Relaxed structures: Im-3m Nb(100) on Pna21 ZnSiN2(010)

5 cells of Nb(100) on 2 of ZnSiN2(010), with [012] along [101]; the film is strained by +0.4% and −3.6% in the plane and +2.1% along its normal. The learned potential PET-MAD placed the film on the substrate, for up to three pairs of terminations. DFT then relaxed up to 6 Å on each side of the interface, with the rest of the substrate held and the rest of the film rigid, and the same atoms of each slab alone.

The interface (N48Nb35Si24Zn24), relaxed in r2SCAN+rVV10:
131
Lattice="5.0186 5.2289 0 -5.0186 5.2289 0 0 0 43.2" pbc="T T F"
N -1.998 2.119 7.015
N -1.998 7.348 7.015
Zn -0.121 2.077 7.308
Zn -0.121 7.306 7.308
N -4.219 5.558 7.414
N 0.799 5.558 7.414
Si -2.594 5.904 7.521
Si 2.425 5.904 7.521
N -1.724 4.924 8.606
N 3.295 4.924 8.606
Zn -2.519 3.094 8.697
Zn 2.499 3.094 8.697
Si 0.018 4.845 8.769
Si 0.018 10.074 8.769
N 0.479 3.181 8.944
N 0.479 8.41 8.944
N 0.472 0.561 10.185
N 0.472 5.79 10.185
Si -0.008 2.239 10.342
Si -0.008 7.468 10.342
Zn -2.51 5.676 10.386
Zn 2.509 5.676 10.386
N -1.747 2.33 10.489
N -1.747 7.559 10.489
N 0.766 2.91 11.74
N 0.766 8.138 11.74
Si -2.514 2.994 11.894
Si 2.505 2.994 11.894
Zn 0 4.793 11.902
Zn 0 10.021 11.902
N -2.033 4.665 12.065
N 2.985 4.665 12.065
N -2.033 7.28 13.291
N 2.985 7.28 13.291
Zn 0 2.178 13.462
Si -2.513 5.609 13.458
Si 2.506 5.609 13.458
Zn 0 7.407 13.462
N -4.248 5.52 13.622
N 0.771 5.52 13.622
N -1.739 4.938 14.856
N 3.28 4.938 14.856
Zn -2.509 3.051 15.016
Zn 2.51 3.051 15.016
Si -0.003 4.849 15.02
Si -0.003 10.078 15.02
N 0.476 3.178 15.188
N 0.476 8.407 15.188
N 0.476 0.563 16.413
N 0.476 5.792 16.413
Si -0.003 2.235 16.58
Zn -2.509 5.665 16.584
Zn 2.51 5.665 16.584
Si -0.003 7.463 16.58
N -1.739 2.323 16.744
N -1.739 7.552 16.744
N 0.771 2.906 17.978
N 0.771 8.134 17.978
Si -2.513 2.994 18.142
Si 2.506 2.994 18.142
Zn 0 4.792 18.138
Zn 0 10.021 18.138
N -2.033 4.665 18.31
N 2.985 4.665 18.31
N -2.035 7.283 19.539
N 2.996 7.276 19.523
Zn 0.008 2.173 19.706
Si -2.516 5.61 19.69
Si 2.514 5.607 19.712
Zn -0.001 7.408 19.725
N -4.253 5.505 19.874
N 0.777 5.527 19.859
N -1.722 4.922 21.061
N 3.274 4.941 21.123
Zn -2.545 3.05 21.202
Zn 2.524 3.069 21.273
Si 0.012 4.862 21.262
Si -0.012 10.054 21.283
N 0.494 3.185 21.432
N 0.462 8.39 21.477
N 0.496 0.543 22.649
Zn -2.493 5.766 22.672
N 0.473 5.808 22.662
Si -0.029 2.181 22.762
N -1.755 2.261 22.853
Si -0.003 7.49 22.925
Zn 2.528 5.585 22.961
N -1.755 7.598 23.035
N 0.627 2.779 24.248
Si -2.397 3.049 24.221
Zn -0.083 4.744 24.285
N 0.838 8.178 24.305
N -2.118 4.77 24.363
Si 2.384 2.898 24.475
Zn -4.324 5.071 24.631
N 2.676 4.609 24.718
Nb -1.842 5.872 26.127
Nb -0.211 2.156 26.208
Nb 1.413 5.255 26.344
Nb -1.048 9.095 26.29
Nb 1.755 7.978 26.486
Nb -3.987 5.116 27.803
Nb 2.025 2.929 27.933
Nb -0.969 4.046 28.013
Nb 3.101 6.085 28.127
Nb -0.017 7.143 28.129
Nb 0.071 1.979 29.634
Nb -1.961 6.122 29.628
Nb -0.945 9.264 29.645
Nb 1.074 5.079 29.69
Nb 2.056 8.267 29.701
Nb 2.086 3.041 31.333
Nb -0.925 4.087 31.333
Nb -3.936 5.133 31.333
Nb 3.09 6.178 31.333
Nb 0.079 7.224 31.333
Nb 0.079 1.995 33.021
Nb 1.083 5.132 33.021
Nb -1.929 6.178 33.021
Nb 2.086 8.269 33.021
Nb -0.925 9.315 33.021
Nb 2.084 3.038 34.7
Nb -0.927 4.083 34.7
Nb -3.938 5.129 34.7
Nb 3.088 6.175 34.7
Nb 0.077 7.221 34.7
Nb 0.076 1.986 36.222
Nb 1.08 5.123 36.222
Nb -1.932 6.169 36.222
Nb 2.083 8.261 36.222
Nb -0.928 9.306 36.222

The strained slab of Im-3m Nb(100) alone (Nb35), relaxed in r2SCAN+rVV10:
35
Lattice="5.0186 5.2289 0 -5.0186 5.2289 0 0 0 23.04" pbc="T T F"
Nb 0.067 1.89 6.638
Nb 1.071 5.028 6.638
Nb -1.94 6.074 6.638
Nb 2.075 8.165 6.638
Nb -0.936 9.211 6.638
Nb 2.073 2.941 8.154
Nb -0.938 3.986 8.154
Nb -3.949 5.032 8.154
Nb 3.077 6.078 8.154
Nb 0.066 7.124 8.154
Nb 0.066 1.899 9.794
Nb 1.069 5.037 9.794
Nb -1.942 6.082 9.794
Nb 2.073 8.174 9.794
Nb -0.938 9.22 9.794
Nb 2.073 2.949 11.518
Nb -0.938 3.995 11.518
Nb -3.949 5.04 11.518
Nb 3.077 6.086 11.518
Nb 0.066 7.132 11.518
Nb 0.066 1.903 13.207
Nb 1.069 5.04 13.207
Nb -1.942 6.086 13.207
Nb 2.073 8.177 13.207
Nb -0.938 9.223 13.207
Nb 2.071 2.946 14.886
Nb -0.94 3.991 14.886
Nb -3.951 5.037 14.886
Nb 3.075 6.083 14.886
Nb 0.064 7.129 14.886
Nb 0.063 1.894 16.407
Nb 1.066 5.031 16.407
Nb -1.945 6.077 16.407
Nb 2.07 8.168 16.407
Nb -0.941 9.214 16.407

The interface (N48Nb35Si24Zn24), relaxed in r2SCAN+rVV10:
131
Lattice="5.0186 5.2289 0 -5.0186 5.2289 0 0 0 43.2" pbc="T T F"
N 0.751 2.886 7.032
N 0.751 8.115 7.032
Zn -0.104 4.562 7.344
Zn -0.104 9.791 7.344
N -2.015 4.673 7.416
N 3.003 4.673 7.416
Si -2.733 3.154 7.516
Si 2.286 3.154 7.516
N -2.016 7.276 8.603
N 3.003 7.276 8.603
Zn -0.007 2.131 8.71
Zn -0.007 7.36 8.71
Si -2.521 5.614 8.774
Si 2.498 5.614 8.774
N -4.255 5.513 8.948
N 0.764 5.513 8.948
N -1.745 4.958 10.197
N 3.273 4.958 10.197
Zn -2.512 3.071 10.384
Zn 2.506 3.071 10.384
Si -0.004 4.846 10.358
Si -0.004 10.075 10.358
N 0.473 3.169 10.505
N 0.473 8.397 10.505
N 0.478 0.561 11.748
N 0.478 5.79 11.748
Si 0 2.233 11.905
Zn -2.51 5.668 11.924
Zn 2.509 5.668 11.924
Si 0 7.462 11.905
N -1.739 2.323 12.071
N -1.739 7.552 12.071
N 0.771 2.906 13.306
N 0.771 8.134 13.306
Si -2.513 2.994 13.47
Si 2.506 2.994 13.47
Zn 0 4.792 13.466
Zn 0 10.021 13.466
N -2.033 4.665 13.637
N 2.985 4.665 13.637
N -2.033 7.28 14.862
N 2.985 7.28 14.862
Zn 0 2.178 15.034
Si -2.513 5.609 15.03
Si 2.506 5.609 15.03
Zn 0 7.407 15.034
N -4.248 5.52 15.194
N 0.771 5.52 15.194
N -1.739 4.938 16.428
N 3.28 4.938 16.428
Zn -2.509 3.051 16.588
Zn 2.51 3.051 16.588
Si -0.003 4.849 16.592
Si -0.003 10.078 16.592
N 0.476 3.178 16.759
N 0.476 8.407 16.759
N 0.476 0.563 17.985
N 0.476 5.792 17.985
Si -0.003 2.235 18.152
Zn -2.509 5.665 18.156
Zn 2.51 5.665 18.156
Si -0.003 7.463 18.152
N -1.739 2.323 18.316
N -1.739 7.552 18.316
N 0.771 2.915 19.544
N 0.771 8.133 19.552
Si -2.509 2.991 19.723
Si 2.505 3.001 19.709
Zn 0.021 4.804 19.743
Zn -0.02 10.012 19.68
N -2.011 4.66 19.859
N 2.964 4.679 19.89
N -2.026 7.27 21.085
N 2.979 7.292 21.133
Zn -0.021 2.179 21.238
Si -2.496 5.595 21.244
Si 2.499 5.625 21.307
Zn 0.001 7.395 21.278
N -4.234 5.516 21.374
N 0.769 5.543 21.517
N 3.316 4.899 22.643
Zn 2.471 3.074 22.749
N -1.755 4.919 22.655
Si 0.024 10.012 22.727
N 0.46 3.202 22.944
Si -0.022 4.897 22.935
Zn -2.506 3.002 22.971
N 0.479 8.37 23.001
N 0.453 0.485 24.143
Si 0.026 2.198 24.27
Zn -2.581 5.729 24.278
N 0.255 5.829 24.419
N -1.868 7.64 24.497
Si -0.119 7.567 24.468
N -1.716 2.168 24.64
Zn 3.251 5.307 24.663
Nb 2.335 3.189 26.189
Nb -4.305 4.741 26.244
Nb 1.669 6.696 26.158
Nb -1.015 5.348 26.304
Nb -0.691 2.621 26.541
Nb -0.438 7.633 27.842
Nb 3.553 5.465 27.858
Nb -3.462 6.546 28.049
Nb -2.527 3.482 28.136
Nb 0.622 4.541 28.146
Nb 2.559 3.358 29.636
Nb 1.54 6.556 29.643
Nb 0.506 9.683 29.643
Nb -0.493 2.342 29.723
Nb -1.458 5.533 29.706
Nb -2.495 3.365 31.336
Nb 0.516 4.411 31.336
Nb 3.527 5.457 31.336
Nb -3.499 6.503 31.336
Nb -0.488 7.548 31.336
Nb -0.488 2.319 33.024
Nb 2.523 3.365 33.024
Nb -1.492 5.456 33.024
Nb 1.519 6.502 33.024
Nb 0.516 9.639 33.024
Nb -2.494 3.362 34.703
Nb 0.518 4.408 34.703
Nb 3.529 5.454 34.703
Nb -3.497 6.499 34.703
Nb -0.486 7.545 34.703
Nb -0.485 2.31 36.225
Nb 2.526 3.356 36.225
Nb -1.489 5.448 36.225
Nb 1.522 6.493 36.225
Nb 0.519 9.631 36.225
